Relaxed crystal structures

Zn3(PO4)2 (P21/c), relaxed in r2SCAN:
{"group": "P2_1/c", "cell": {"a": 5.043, "b": 8.424, "c": 8.673, "beta": 120.03}, "sites": [["Zn", "2a", 0, 0, 0], ["Zn", "4e", 0.0402, 0.1391, 0.6182], ["P", "4e", 0.3369, 0.6911, 0.3043], ["O", "4e", 0.1847, 0.6426, 0.7483], ["O", "4e", 0.1921, 0.5792, 0.1414], ["O", "4e", 0.2754, 0.6321, 0.4499], ["O", "4e", 0.3167, 0.1972, 0.1263]]}

Mg3(PO4)2 (P21/c), relaxed in r2SCAN:
{"group": "P2_1/c", "cell": {"a": 5.078, "b": 8.19, "c": 8.833, "beta": 120.93}, "sites": [["Mg", "2a", 0, 0, 0], ["Mg", "4e", 0.0113, 0.1437, 0.6073], ["P", "4e", 0.3365, 0.6952, 0.3012], ["O", "4e", 0.1824, 0.6352, 0.7395], ["O", "4e", 0.1923, 0.575, 0.1452], ["O", "4e", 0.2602, 0.6451, 0.442], ["O", "4e", 0.3168, 0.1987, 0.123]]}

Cd3(PO4)2 (P21/c), relaxed in r2SCAN:
{"group": "P2_1/c", "cell": {"a": 5.252, "b": 9.717, "c": 8.609, "beta": 127.84}, "sites": [["Cd", "2a", 0, 0, 0], ["Cd", "4e", 0.1611, 0.1342, 0.6728], ["P", "4e", 0.3249, 0.6852, 0.3235], ["O", "4e", 0.2135, 0.6637, 0.7827], ["O", "4e", 0.0726, 0.5922, 0.1495], ["O", "4e", 0.3656, 0.6331, 0.5075], ["O", "4e", 0.3515, 0.173, 0.1433]]}

Pb3(AsO4)2 (P21/c), relaxed in r2SCAN:
{"group": "P2_1/c", "cell": {"a": 7.513, "b": 6.221, "c": 9.433, "beta": 114.73}, "sites": [["Pb", "2a", 0, 0, 0], ["Pb", "4e", 0.3782, 0.0877, 0.7876], ["As", "4e", 0.2031, 0.5179, 0.9026], ["O", "4e", 0.0357, 0.0347, 0.72], ["O", "4e", 0.2559, 0.2016, 0.5232], ["O", "4e", 0.2802, 0.7378, 0.0163], ["O", "4e", 0.3198, 0.0302, 0.284]]}

Pb3V2O8 (P21/c), relaxed in r2SCAN:
{"group": "P2_1/c", "cell": {"a": 7.463, "b": 6.329, "c": 9.412, "beta": 114.78}, "sites": [["Pb", "2a", 0, 0, 0], ["Pb", "4e", 0.3851, 0.0984, 0.789], ["V", "4e", 0.2042, 0.5195, 0.9026], ["O", "4e", 0.0356, 0.0439, 0.7239], ["O", "4e", 0.2472, 0.1996, 0.5236], ["O", "4e", 0.2778, 0.7382, 0.0176], ["O", "4e", 0.3306, 0.0254, 0.2872]]}
